Relaxed structures from a DFT study of the aqueous cleavage of the Si-Ge bond of Si(GeH3)(OH)2-GeH3 (a cluster model of SiGe) by F⁻ with NH4⁺; 3 further explicit waters, its parts already together

They can include metastable forms and fragments. Learned potentials proposed many of the starting structures.

The reactants' complex (1 F, 2 Ge, 18 H, 1 N, 5 O and 1 Si atoms, singlet), relaxed in B3LYP-D4 in a continuum of water:
28
pbc="F F F"
O 1.181 -0.184 -0.992
Si 0.05 1.019 -1.023
O -1.362 0.568 -0.271
Ge 0.917 2.959 0.096
Ge -0.52 1.357 -3.317
F 0.464 -1.356 2.661
N -0.035 -3.011 0.676
O -1.262 0.522 2.365
O -2.251 -1.98 -0.769
O 2.469 -0.41 1.342
H 1.7 -0.29 -0.144
H -1.361 0.577 0.735
H -0.095 4.125 0.075
H 2.218 3.46 -0.57
H 1.244 2.654 1.576
H -1.101 0.064 -3.933
H 0.716 1.763 -4.147
H -1.578 2.47 -3.468
H 0.144 -2.357 1.497
H -0.213 -3.96 1.016
H -0.857 -2.68 0.119
H 0.792 -3.028 0.07
H -0.853 1.341 2.683
H -0.579 -0.196 2.53
H -2.002 -1.03 -0.66
H -2.204 -2.143 -1.723
H 2.653 0.489 1.655
H 1.726 -0.744 1.923

The products' complex (1 F, 2 Ge, 18 H, 1 N, 5 O and 1 Si atoms, singlet), relaxed in B3LYP-D4 in a continuum of water:
28
pbc="F F F"
O 0.641 1.464 -0.491
Si 2.056 0.785 -0.257
O 2.23 -0.03 1.162
Ge 2.742 -0.651 -2.042
Ge -0.522 -2.451 0.623
F 3.223 1.95 -0.2
N -1.312 0.371 -1.927
O -3.29 0.922 0.076
O 0.381 0.371 3.108
O -1.092 1.91 1.395
H -2.148 0.478 -1.315
H -2.562 1.293 0.635
H 3.766 0.035 -2.977
H 3.395 -1.96 -1.545
H 1.538 -1.053 -2.924
H -1.498 -3.619 0.385
H 0.434 -2.813 1.772
H -1.317 -1.19 0.986
H -0.473 0.8 -1.409
H 0.284 -2.197 -0.661
H -1.14 -0.623 -2.104
H -1.47 0.847 -2.82
H -3.581 0.125 0.543
H 1.559 0.107 1.883
H -0.244 0.938 2.589
H -0.094 -0.463 3.245
H -0.394 1.799 0.666
H -1.114 2.856 1.605

An intermediate (1 F, 2 Ge, 18 H, 1 N, 5 O and 1 Si atoms, singlet), relaxed in B3LYP-D4 in a continuum of water:
28
pbc="F F F"
O -0.214 1.562 -0.073
Si -1.189 0.32 0.558
O -0.604 -1.255 0.824
Ge -3.384 0.886 1.385
Ge -1.855 -0.32 -1.742
F -0.563 0.756 2.201
N 2.827 -0.51 -0.283
O 1.606 1.335 -2.087
O 2.144 0.369 2.356
O 1.042 -2.678 -0.819
H 0.218 2.112 0.601
H -0.278 -1.415 1.724
H -4.51 0.709 0.334
H -3.797 0.021 2.605
H -3.472 2.359 1.863
H -0.718 -0.792 -2.707
H -2.888 -1.49 -1.807
H -2.558 0.82 -2.545
H 3.834 -0.677 -0.368
H 2.605 -0.174 0.681
H 2.299 -1.389 -0.477
H 2.519 0.202 -0.981
H 0.878 1.449 -1.427
H 1.206 0.812 -2.8
H 1.181 0.561 2.38
H 2.572 1.203 2.603
H 0.367 -2.211 -0.267
H 0.731 -2.563 -1.73

An intermediate (1 F, 2 Ge, 18 H, 1 N, 5 O and 1 Si atoms, singlet), relaxed in B3LYP-D4 in a continuum of water:
28
pbc="F F F"
O -1.094 -1.307 0.202
Si -1.515 -0.177 1.31
O -0.235 0.512 2.034
Ge -3.024 -0.963 2.968
Ge 0.169 3.096 -1.735
F -2.286 0.934 0.401
N 0.119 -0.613 -2.29
O 1.055 -2.792 0.541
O 1.831 1.335 0.551
O 2.521 -0.917 -0.806
H -0.32 -1.918 0.405
H 2.482 1.885 1.017
H -4.296 -1.525 2.306
H -3.427 0.172 3.929
H -2.359 -2.087 3.785
H -0.403 2.133 -2.892
H 0.661 4.219 -2.76
H -1.248 3.78 -1.451
H -0.028 0.379 -2.545
H 1.099 -0.747 -1.965
H -0.504 -0.858 -1.495
H -0.079 -1.212 -3.098
H 1.702 -2.181 0.108
H 1.353 -2.873 1.46
H 0.552 0.825 1.503
H 1.4 1.945 -0.126
H 3.454 -0.973 -1.061
H 2.419 -0.073 -0.297
